Relaxed structures: P-3m1 Mg3Sb2(01-11) on P42/mnm SnO2(101)

2 cells of Mg3Sb2(01-11) on 3 of SnO2(101), with [2-1-10] along [010]; the film is strained by +4.7% and +4.2% in the plane and −2.9% along its normal. The learned potential PET-MAD placed the film on the substrate, for up to three pairs of terminations. DFT then relaxed up to 6 Å on each side of the interface, with the rest of the substrate held and the rest of the film rigid, and the same atoms of each slab alone.

The interface (42 Mg, 84 O, 28 Sb and 42 Sn atoms), relaxed in r2SCAN+rVV10:
196
Lattice="4.7519 0 0 0 17.195 0 0 0 56" pbc="T T F"
O 0.876 0.989 7.323
O 1.494 3.852 7.322
O 0.876 6.72 7.323
O 1.494 9.583 7.322
O 0.876 12.452 7.323
O 1.494 15.315 7.322
Sn 2.195 2.227 8.195
Sn 0.182 5.092 8.196
Sn 2.195 7.959 8.195
Sn 0.182 10.824 8.196
Sn 2.195 13.69 8.195
Sn 0.182 16.555 8.196
O 3.286 0.513 8.894
O 3.84 3.379 8.896
O 3.286 6.245 8.894
O 3.84 9.11 8.896
O 3.286 11.977 8.894
O 3.84 14.842 8.896
O 1.455 2.027 10.077
O 0.92 4.892 10.078
O 1.455 7.759 10.077
O 0.92 10.623 10.078
O 1.455 13.49 10.077
O 0.92 16.355 10.078
Sn 2.407 0.357 10.803
Sn 4.72 3.222 10.803
Sn 2.407 6.088 10.803
Sn 4.72 8.953 10.803
Sn 2.407 11.82 10.803
Sn 4.72 14.685 10.803
O 3.825 1.568 11.624
O 3.3 4.433 11.622
O 3.825 7.3 11.624
O 3.3 10.165 11.622
O 3.825 13.031 11.624
O 3.3 15.896 11.622
O 1.452 0.232 12.651
O 0.923 3.098 12.651
O 1.452 5.964 12.651
O 0.923 8.829 12.651
O 1.452 11.695 12.651
O 0.923 14.561 12.651
Sn 0 1.436 13.463
Sn 2.376 4.302 13.463
Sn 0 7.168 13.463
Sn 2.376 10.034 13.463
Sn 0 12.899 13.463
Sn 2.376 15.765 13.463
O 3.3 2.64 14.275
O 3.828 5.506 14.275
O 3.3 8.372 14.275
O 3.828 11.238 14.275
O 3.3 14.104 14.275
O 3.828 16.97 14.275
O 0.923 1.306 15.308
O 1.452 4.172 15.308
O 0.923 7.037 15.308
O 1.452 9.903 15.308
O 0.923 12.769 15.308
O 1.452 15.635 15.308
Sn 2.376 2.51 16.12
Sn 0 5.376 16.12
Sn 2.376 8.242 16.12
Sn 0 11.107 16.12
Sn 2.376 13.973 16.12
Sn 0 16.839 16.12
O 3.3 0.848 16.932
O 3.828 3.714 16.932
O 3.3 6.58 16.932
O 3.828 9.446 16.932
O 3.3 12.312 16.932
O 3.828 15.178 16.932
O 1.452 2.38 17.965
O 0.923 5.246 17.965
O 1.452 8.111 17.965
O 0.923 10.977 17.965
O 1.452 13.843 17.965
O 0.923 16.709 17.965
Sn 2.376 0.718 18.777
Sn 0 3.584 18.777
Sn 2.376 6.45 18.777
Sn 0 9.316 18.777
Sn 2.376 12.181 18.777
Sn 0 15.047 18.777
O 3.828 1.922 19.589
O 3.3 4.788 19.589
O 3.828 7.654 19.589
O 3.3 10.52 19.589
O 3.828 13.386 19.589
O 3.3 16.251 19.589
O 1.416 0.561 20.601
O 0.923 3.469 20.633
O 1.484 6.319 20.638
O 0.96 9.159 20.602
O 1.452 12.067 20.633
O 0.891 14.917 20.638
Sn 4.73 1.801 21.406
Sn 0.023 7.503 21.412
Sn 2.398 10.399 21.406
Sn 2.353 16.1 21.413
Sn 2.399 4.663 21.452
Sn 4.728 13.261 21.452
O 3.693 0.187 22.273
O 3.314 3.028 22.268
O 3.858 5.875 22.307
O 3.434 8.784 22.272
O 3.815 11.626 22.267
O 3.268 14.472 22.308
O 0.858 1.623 23.204
O 1.517 10.221 23.204
O 1.532 4.58 23.342
O 0.98 7.385 23.264
O 0.842 13.176 23.342
O 1.394 15.982 23.264
Sn 2.407 8.539 24.007
Sn 4.72 17.136 24.008
Sn 2.363 2.793 24.113
Sn 0.011 11.39 24.113
Sn 0.064 5.757 24.154
Sn 2.308 14.355 24.156
O 3.487 7.114 24.965
O 3.64 15.71 24.966
O 4.195 4.194 25.304
O 2.929 12.79 25.306
O 4.581 0.901 25.733
O 2.54 9.496 25.734
Mg 0.271 2.642 26.443
Mg 2.103 11.238 26.443
Mg 3.654 8.249 26.72
Mg 3.472 16.846 26.721
Mg 3.16 4.892 26.836
Mg 3.962 13.491 26.837
Sb 0.88 6.319 27.226
Sb 1.489 14.919 27.225
Sb 2.633 2.526 28.303
Sb 4.494 11.123 28.304
Sb 2.348 7.638 29.277
Sb 0.022 16.238 29.28
Mg 0.347 1.887 30.143
Mg 2.033 10.486 30.14
Mg 2.386 4.695 30.164
Mg 4.74 13.294 30.164
Mg 4.747 6.987 30.534
Mg 2.375 15.584 30.533
Sb 4.751 4.403 31.835
Sb 2.376 13 31.835
Sb 2.38 0.702 32.223
Sb 0.004 9.3 32.223
Mg 0.002 6.655 33.621
Mg 2.378 15.252 33.621
Mg 2.38 3.55 33.714
Mg 0.004 12.148 33.714
Mg 0.003 0.438 33.799
Mg 2.379 9.036 33.799
Sb 2.376 6.389 35.195
Sb 4.751 14.986 35.195
Sb 0.004 2.688 35.583
Sb 2.38 11.286 35.583
Mg 0.002 0.044 36.981
Mg 2.378 8.641 36.981
Mg 0.004 5.536 37.074
Mg 2.38 14.134 37.074
Mg 2.379 2.425 37.159
Mg 0.003 11.022 37.159
Sb 4.751 8.375 38.555
Sb 2.376 16.973 38.555
Sb 2.38 4.675 38.943
Sb 0.004 13.272 38.943
Mg 2.378 2.03 40.341
Mg 0.002 10.627 40.341
Mg 2.38 7.523 40.434
Mg 0.004 16.12 40.434
Mg 0.003 4.411 40.519
Mg 2.379 13.008 40.519
Sb 4.751 1.764 41.915
Sb 2.376 10.362 41.915
Sb 0.004 6.661 42.303
Sb 2.38 15.258 42.303
Mg 0 4.054 43.568
Mg 2.376 12.651 43.568
Mg 2.414 0.93 43.831
Mg 0.038 9.528 43.831
Mg 2.381 6.513 43.973
Mg 0.005 15.111 43.973
Sb 2.374 3.675 45.056
Sb 4.75 12.272 45.056
Sb 4.751 0.051 45.943
Sb 2.375 8.649 45.943
Mg 4.75 3.091 46.745
Mg 2.374 11.689 46.745
Mg 0 7.496 47.068
Mg 2.376 16.093 47.068
Mg 2.374 5.423 47.36
Mg 4.75 14.021 47.36
Sb 4.75 5.158 48.703
Sb 2.374 13.755 48.703

The strained slab of P-3m1 Mg3Sb2(01-11) alone (42 Mg and 28 Sb atoms), relaxed in r2SCAN+rVV10:
70
Lattice="4.7519 0 0 0 17.195 0 0 0 38.4" pbc="T T F"
Sb 4.742 5.939 7.535
Sb 2.366 14.536 7.535
Mg 2.366 5.71 8.859
Mg 4.742 14.308 8.859
Mg 4.742 3.634 9.193
Mg 2.366 12.232 9.193
Mg 4.742 8.008 9.515
Mg 2.366 16.605 9.515
Sb 2.364 2.461 10.319
Sb 4.74 11.058 10.319
Sb 2.367 7.408 11.197
Sb 4.743 16.005 11.197
Mg 2.37 4.592 12.283
Mg 4.746 13.19 12.283
Mg 0.021 1.581 12.41
Mg 2.397 10.178 12.41
Mg 4.743 7.069 12.696
Mg 2.367 15.667 12.696
Sb 4.745 4.462 13.963
Sb 2.369 13.059 13.963
Sb 2.374 0.761 14.351
Sb 4.75 9.359 14.351
Mg 4.748 6.714 15.749
Mg 2.372 15.312 15.749
Mg 2.374 3.609 15.842
Mg 4.75 12.207 15.842
Mg 4.749 0.497 15.927
Mg 2.373 9.095 15.927
Sb 2.369 6.448 17.323
Sb 4.745 15.046 17.323
Sb 4.75 2.748 17.711
Sb 2.374 11.345 17.711
Mg 4.748 0.103 19.109
Mg 2.372 8.7 19.109
Mg 4.75 5.596 19.203
Mg 2.374 14.193 19.203
Mg 2.373 2.484 19.287
Mg 4.749 11.081 19.287
Sb 4.745 8.434 20.683
Sb 2.369 17.032 20.683
Sb 2.374 4.734 21.072
Sb 4.75 13.331 21.072
Mg 2.372 2.089 22.469
Mg 4.748 10.687 22.469
Mg 4.749 4.47 22.647
Mg 2.374 7.582 22.563
Mg 2.373 13.068 22.647
Mg 4.75 16.179 22.563
Sb 4.745 1.823 24.043
Sb 2.369 10.421 24.043
Sb 4.75 6.72 24.432
Sb 2.374 15.318 24.432
Mg 4.746 4.113 25.696
Mg 2.37 12.71 25.696
Mg 2.408 0.99 25.959
Mg 0.032 9.587 25.959
Mg 2.375 6.573 26.101
Mg 4.751 15.17 26.101
Sb 2.367 3.734 27.184
Sb 4.743 12.331 27.184
Sb 4.745 0.11 28.071
Sb 2.369 8.708 28.071
Mg 4.744 3.151 28.874
Mg 2.368 11.748 28.874
Mg 4.746 7.555 29.196
Mg 2.37 16.152 29.196
Mg 2.368 5.483 29.488
Mg 4.743 14.08 29.488
Sb 4.744 5.217 30.831
Sb 2.368 13.815 30.831
